Relaxed structures from a DFT study of the reaction SiCl2(g) + H* → SiHCl2* (insertion in a surface bond) at a surface Ge atom next to Si on H-covered Si(001)-2×1

They can include metastable forms and reference structures, such as a clean host or a free molecule. Learned potentials proposed many of the starting structures, and made any amorphous part.

A slab (Cl2GeH48Si112), relaxed in r2SCAN+rVV10 with the first 64 atoms held:
163
Lattice="15.3748 0 0 0 15.3748 0 0 0 25" pbc="T T F"
H 1.922 0.789 6
H 5.766 0.789 6
H 9.609 0.789 6
H 13.453 0.789 6
H 1.922 3.055 6
H 5.766 3.055 6
H 9.609 3.055 6
H 13.453 3.055 6
H 1.922 4.633 6
H 5.766 4.633 6
H 9.609 4.633 6
H 13.453 4.633 6
H 1.922 6.899 6
H 5.766 6.899 6
H 9.609 6.899 6
H 13.453 6.899 6
H 1.922 8.476 6
H 5.766 8.476 6
H 9.609 8.476 6
H 13.453 8.476 6
H 1.922 10.742 6
H 5.766 10.742 6
H 9.609 10.742 6
H 13.453 10.742 6
H 1.922 12.32 6
H 5.766 12.32 6
H 9.609 12.32 6
H 13.453 12.32 6
H 1.922 14.586 6
H 5.766 14.586 6
H 9.609 14.586 6
H 13.453 14.586 6
Si 1.922 1.922 6.968
Si 5.766 1.922 6.968
Si 9.609 1.922 6.968
Si 13.453 1.922 6.968
Si 1.922 5.766 6.968
Si 5.766 5.766 6.968
Si 9.609 5.766 6.968
Si 13.453 5.766 6.968
Si 1.922 9.609 6.968
Si 5.766 9.609 6.968
Si 9.609 9.609 6.968
Si 13.453 9.609 6.968
Si 1.922 13.453 6.968
Si 5.766 13.453 6.968
Si 9.609 13.453 6.968
Si 13.453 13.453 6.968
Si 0 1.922 8.327
Si 3.844 1.922 8.327
Si 7.687 1.922 8.327
Si 11.531 1.922 8.327
Si 0 5.766 8.327
Si 3.844 5.766 8.327
Si 7.687 5.766 8.327
Si 11.531 5.766 8.327
Si 0 9.609 8.327
Si 3.844 9.609 8.327
Si 7.687 9.609 8.327
Si 11.531 9.609 8.327
Si 0 13.453 8.327
Si 3.844 13.453 8.327
Si 7.687 13.453 8.327
Si 11.531 13.453 8.327
Si 3.878 0 9.684
Si 7.653 0 9.684
Si 11.566 0 9.681
Si 15.345 0 9.682
Si 3.877 3.843 9.685
Si 7.651 3.845 9.687
Si 11.562 3.843 9.681
Si 15.347 3.842 9.68
Si 3.878 7.687 9.689
Si 7.651 7.687 9.689
Si 11.558 7.687 9.686
Si 15.346 7.687 9.683
Si 3.877 11.531 9.685
Si 7.651 11.53 9.687
Si 11.562 11.531 9.681
Si 15.347 11.533 9.679
Si 1.923 0 10.958
Si 9.611 0 10.952
Si 1.924 3.844 10.959
Si 9.608 3.843 10.959
Si 1.923 7.687 10.964
Si 9.603 7.687 10.968
Si 1.924 11.53 10.959
Si 9.608 11.531 10.959
Si 5.765 0 11.13
Si 13.456 0 11.118
Si 5.762 3.846 11.134
Si 13.455 3.834 11.11
Si 5.766 7.687 11.14
Si 13.453 7.687 11.117
Si 5.762 11.529 11.134
Si 13.455 11.54 11.11
Si 1.924 1.922 12.273
Si 9.612 1.919 12.271
Si 1.926 5.763 12.278
Si 9.606 5.763 12.285
Si 1.926 9.612 12.278
Si 9.605 9.612 12.285
Si 1.924 13.453 12.273
Si 9.612 13.456 12.271
Si 5.763 1.923 12.534
Si 13.458 1.918 12.518
Si 5.747 5.765 12.548
Si 13.46 5.752 12.5
Si 5.747 9.609 12.547
Si 13.46 9.622 12.5
Si 5.763 13.452 12.534
Si 13.458 13.456 12.518
Si 11.446 5.745 13.748
Si 11.446 9.629 13.748
Si 0.109 1.92 13.763
Si 3.73 1.924 13.773
Si 7.802 1.914 13.765
Si 11.43 1.917 13.757
Si 7.783 5.712 13.782
Si 0.098 5.756 13.75
Si 3.719 5.77 13.798
Si 0.098 9.618 13.75
Si 3.719 9.605 13.798
Si 7.782 9.662 13.783
Si 0.109 13.454 13.763
Si 3.73 13.451 13.773
Si 7.802 13.461 13.765
Si 11.43 13.458 13.757
Ge 8.494 7.687 14.92
Si 0.714 0 14.985
Si 3.123 0 14.989
Si 8.414 0 14.987
Si 10.821 0 14.983
Si 0.705 3.842 14.983
Si 3.113 3.839 15
Si 8.428 3.812 15.006
Si 10.834 3.835 14.983
Si 0.668 7.687 14.959
Si 3.065 7.687 15.004
Si 10.929 7.687 14.958
Si 0.705 11.532 14.983
Si 3.113 11.536 15
Si 10.834 11.54 14.983
Si 8.428 11.562 15.007
H 0.121 7.687 16.349
H 0.174 0 16.377
H 3.655 0 16.384
H 7.878 0 16.381
H 11.362 0 16.375
H 0.158 3.843 16.372
H 3.632 3.821 16.398
H 7.913 3.793 16.403
H 11.379 3.839 16.373
H 3.495 7.688 16.422
H 11.41 7.687 16.37
H 0.158 11.531 16.372
H 11.378 11.537 16.373
H 3.632 11.555 16.398
H 7.914 11.581 16.404
H 8.101 7.686 16.514
Cl 5.827 6.039 17.011
Cl 5.827 9.337 17.008
Si 6.905 7.688 17.806

A slab (Cl2GeH48Si112), relaxed in r2SCAN+rVV10 with the first 64 atoms held:
163
Lattice="15.3748 0 0 0 15.3748 0 0 0 25" pbc="T T F"
H 1.922 0.789 6
H 5.766 0.789 6
H 9.609 0.789 6
H 13.453 0.789 6
H 1.922 3.055 6
H 5.766 3.055 6
H 9.609 3.055 6
H 13.453 3.055 6
H 1.922 4.633 6
H 5.766 4.633 6
H 9.609 4.633 6
H 13.453 4.633 6
H 1.922 6.899 6
H 5.766 6.899 6
H 9.609 6.899 6
H 13.453 6.899 6
H 1.922 8.476 6
H 5.766 8.476 6
H 9.609 8.476 6
H 13.453 8.476 6
H 1.922 10.742 6
H 5.766 10.742 6
H 9.609 10.742 6
H 13.453 10.742 6
H 1.922 12.32 6
H 5.766 12.32 6
H 9.609 12.32 6
H 13.453 12.32 6
H 1.922 14.586 6
H 5.766 14.586 6
H 9.609 14.586 6
H 13.453 14.586 6
Si 1.922 1.922 6.968
Si 5.766 1.922 6.968
Si 9.609 1.922 6.968
Si 13.453 1.922 6.968
Si 1.922 5.766 6.968
Si 5.766 5.766 6.968
Si 9.609 5.766 6.968
Si 13.453 5.766 6.968
Si 1.922 9.609 6.968
Si 5.766 9.609 6.968
Si 9.609 9.609 6.968
Si 13.453 9.609 6.968
Si 1.922 13.453 6.968
Si 5.766 13.453 6.968
Si 9.609 13.453 6.968
Si 13.453 13.453 6.968
Si 0 1.922 8.327
Si 3.844 1.922 8.327
Si 7.687 1.922 8.327
Si 11.531 1.922 8.327
Si 0 5.766 8.327
Si 3.844 5.766 8.327
Si 7.687 5.766 8.327
Si 11.531 5.766 8.327
Si 0 9.609 8.327
Si 3.844 9.609 8.327
Si 7.687 9.609 8.327
Si 11.531 9.609 8.327
Si 0 13.453 8.327
Si 3.844 13.453 8.327
Si 7.687 13.453 8.327
Si 11.531 13.453 8.327
Si 3.876 0 9.683
Si 7.655 0 9.684
Si 11.566 0 9.683
Si 15.342 0 9.684
Si 3.874 3.843 9.682
Si 7.655 3.844 9.684
Si 11.566 3.844 9.683
Si 15.343 3.843 9.683
Si 3.876 7.687 9.685
Si 7.655 7.687 9.686
Si 11.561 7.687 9.688
Si 15.34 7.687 9.685
Si 3.875 11.532 9.682
Si 7.655 11.531 9.684
Si 11.566 11.531 9.683
Si 15.343 11.532 9.683
Si 1.922 0 10.958
Si 9.611 0 10.955
Si 1.922 3.843 10.959
Si 9.611 3.841 10.957
Si 1.921 7.687 10.959
Si 9.606 7.687 10.967
Si 1.922 11.532 10.958
Si 9.611 11.533 10.957
Si 5.764 0 11.124
Si 13.453 0 11.127
Si 5.763 3.839 11.122
Si 13.455 3.841 11.124
Si 5.767 7.687 11.128
Si 13.451 7.687 11.13
Si 5.763 11.535 11.122
Si 13.455 11.534 11.124
Si 1.922 1.921 12.274
Si 9.612 1.92 12.272
Si 1.92 5.765 12.274
Si 9.614 5.76 12.28
Si 1.92 9.61 12.274
Si 9.614 9.614 12.28
Si 1.922 13.453 12.275
Si 9.612 13.455 12.272
Si 5.764 1.92 12.527
Si 13.453 1.921 12.529
Si 5.755 5.76 12.524
Si 13.456 5.76 12.526
Si 5.755 9.614 12.523
Si 13.456 9.615 12.526
Si 5.765 13.455 12.527
Si 13.453 13.453 12.529
Si 0.11 1.921 13.768
Si 3.734 1.921 13.768
Si 7.798 1.915 13.761
Si 11.421 1.923 13.768
Si 7.785 5.712 13.758
Si 0.11 5.764 13.769
Si 3.73 5.764 13.77
Si 11.429 5.753 13.773
Si 0.11 9.61 13.769
Si 3.73 9.611 13.77
Si 11.429 9.622 13.773
Si 7.785 9.662 13.758
Si 0.109 13.453 13.768
Si 3.734 13.453 13.768
Si 7.798 13.459 13.761
Si 11.421 13.451 13.768
Ge 8.447 7.687 14.93
Si 0.718 0 14.988
Si 3.126 0 14.988
Si 8.406 0 14.984
Si 10.814 0 14.986
Si 0.717 3.842 14.99
Si 3.125 3.842 14.99
Si 8.405 3.817 15.004
Si 10.814 3.837 15.004
Si 0.716 7.687 14.989
Si 3.125 7.687 14.99
Si 10.893 7.687 14.996
Si 0.717 11.532 14.99
Si 3.125 11.533 14.99
Si 10.814 11.538 15.005
Si 8.405 11.557 15.004
H 0.182 0 16.381
H 3.662 0 16.381
H 7.865 0 16.375
H 11.349 0 16.38
H 0.181 3.842 16.382
H 3.663 3.844 16.382
H 7.842 3.807 16.383
H 11.359 3.827 16.392
H 0.18 7.687 16.382
H 3.664 7.687 16.382
H 7.792 7.688 16.431
H 11.423 7.687 16.384
H 0.181 11.532 16.382
H 3.663 11.532 16.382
H 11.359 11.548 16.392
H 7.841 11.567 16.383
Cl 9.443 6.051 18.153
Si 8.101 7.689 18.195
Cl 9.445 9.325 18.151

A slab (Cl2GeH48Si112), relaxed in r2SCAN+rVV10 with the first 64 atoms held:
163
Lattice="15.3748 0 0 0 15.3748 0 0 0 25" pbc="T T F"
H 1.922 0.789 6
H 5.766 0.789 6
H 9.609 0.789 6
H 13.453 0.789 6
H 1.922 3.055 6
H 5.766 3.055 6
H 9.609 3.055 6
H 13.453 3.055 6
H 1.922 4.633 6
H 5.766 4.633 6
H 9.609 4.633 6
H 13.453 4.633 6
H 1.922 6.899 6
H 5.766 6.899 6
H 9.609 6.899 6
H 13.453 6.899 6
H 1.922 8.476 6
H 5.766 8.476 6
H 9.609 8.476 6
H 13.453 8.476 6
H 1.922 10.742 6
H 5.766 10.742 6
H 9.609 10.742 6
H 13.453 10.742 6
H 1.922 12.32 6
H 5.766 12.32 6
H 9.609 12.32 6
H 13.453 12.32 6
H 1.922 14.586 6
H 5.766 14.586 6
H 9.609 14.586 6
H 13.453 14.586 6
Si 1.922 1.922 6.968
Si 5.766 1.922 6.968
Si 9.609 1.922 6.968
Si 13.453 1.922 6.968
Si 1.922 5.766 6.968
Si 5.766 5.766 6.968
Si 9.609 5.766 6.968
Si 13.453 5.766 6.968
Si 1.922 9.609 6.968
Si 5.766 9.609 6.968
Si 9.609 9.609 6.968
Si 13.453 9.609 6.968
Si 1.922 13.453 6.968
Si 5.766 13.453 6.968
Si 9.609 13.453 6.968
Si 13.453 13.453 6.968
Si 0 1.922 8.327
Si 3.844 1.922 8.327
Si 7.687 1.922 8.327
Si 11.531 1.922 8.327
Si 0 5.766 8.327
Si 3.844 5.766 8.327
Si 7.687 5.766 8.327
Si 11.531 5.766 8.327
Si 0 9.609 8.327
Si 3.844 9.609 8.327
Si 7.687 9.609 8.327
Si 11.531 9.609 8.327
Si 0 13.453 8.327
Si 3.844 13.453 8.327
Si 7.687 13.453 8.327
Si 11.531 13.453 8.327
Si 3.876 0 9.684
Si 7.655 0 9.684
Si 11.566 0 9.683
Si 15.342 0 9.684
Si 3.875 3.843 9.682
Si 7.655 3.844 9.684
Si 11.566 3.844 9.683
Si 15.343 3.843 9.683
Si 3.876 7.687 9.685
Si 7.655 7.687 9.686
Si 11.561 7.687 9.688
Si 15.34 7.687 9.685
Si 3.875 11.532 9.682
Si 7.655 11.531 9.684
Si 11.566 11.531 9.683
Si 15.343 11.532 9.683
Si 1.922 0 10.958
Si 9.612 0 10.955
Si 1.922 3.843 10.959
Si 9.611 3.841 10.956
Si 1.921 7.687 10.959
Si 9.606 7.687 10.967
Si 1.922 11.532 10.959
Si 9.611 11.533 10.957
Si 5.764 0 11.124
Si 13.453 0 11.127
Si 5.763 3.839 11.122
Si 13.456 3.841 11.124
Si 5.767 7.687 11.127
Si 13.451 7.687 11.129
Si 5.763 11.535 11.122
Si 13.455 11.534 11.124
Si 1.922 1.921 12.275
Si 9.612 1.92 12.271
Si 1.92 5.765 12.274
Si 9.615 5.76 12.28
Si 1.92 9.61 12.274
Si 9.614 9.614 12.28
Si 1.922 13.453 12.275
Si 9.612 13.455 12.272
Si 5.765 1.92 12.527
Si 13.453 1.922 12.529
Si 5.755 5.76 12.523
Si 13.456 5.76 12.526
Si 5.755 9.614 12.523
Si 13.456 9.615 12.526
Si 5.765 13.455 12.527
Si 13.453 13.453 12.529
Si 0.109 1.922 13.768
Si 3.734 1.921 13.768
Si 7.798 1.915 13.761
Si 11.421 1.923 13.768
Si 7.785 5.713 13.758
Si 0.11 5.764 13.769
Si 3.73 5.764 13.77
Si 11.43 5.753 13.773
Si 0.11 9.61 13.769
Si 3.73 9.611 13.77
Si 11.429 9.622 13.772
Si 7.784 9.662 13.759
Si 0.109 13.453 13.768
Si 3.734 13.453 13.768
Si 7.799 13.459 13.761
Si 11.421 13.451 13.769
Ge 8.448 7.687 14.93
Si 0.718 0 14.988
Si 3.126 0 14.989
Si 8.406 0 14.984
Si 10.814 0 14.986
Si 0.717 3.842 14.99
Si 3.125 3.842 14.99
Si 8.405 3.817 15.004
Si 10.814 3.837 15.004
Si 0.716 7.687 14.989
Si 3.125 7.687 14.989
Si 10.894 7.688 14.996
Si 0.717 11.532 14.99
Si 3.125 11.533 14.99
Si 10.814 11.538 15.004
Si 8.405 11.558 15.004
H 0.182 0 16.381
H 3.662 0 16.381
H 7.865 0 16.375
H 11.349 0.001 16.38
H 0.181 3.843 16.382
H 3.663 3.844 16.382
H 7.842 3.808 16.383
H 11.359 3.826 16.392
H 0.18 7.687 16.382
H 3.663 7.688 16.382
H 7.791 7.683 16.431
H 11.425 7.69 16.384
H 0.181 11.532 16.382
H 3.663 11.531 16.382
H 11.359 11.547 16.392
H 7.841 11.568 16.383
Cl 9.452 6.051 18.146
Si 8.1 7.681 18.193
Cl 9.435 9.324 18.154
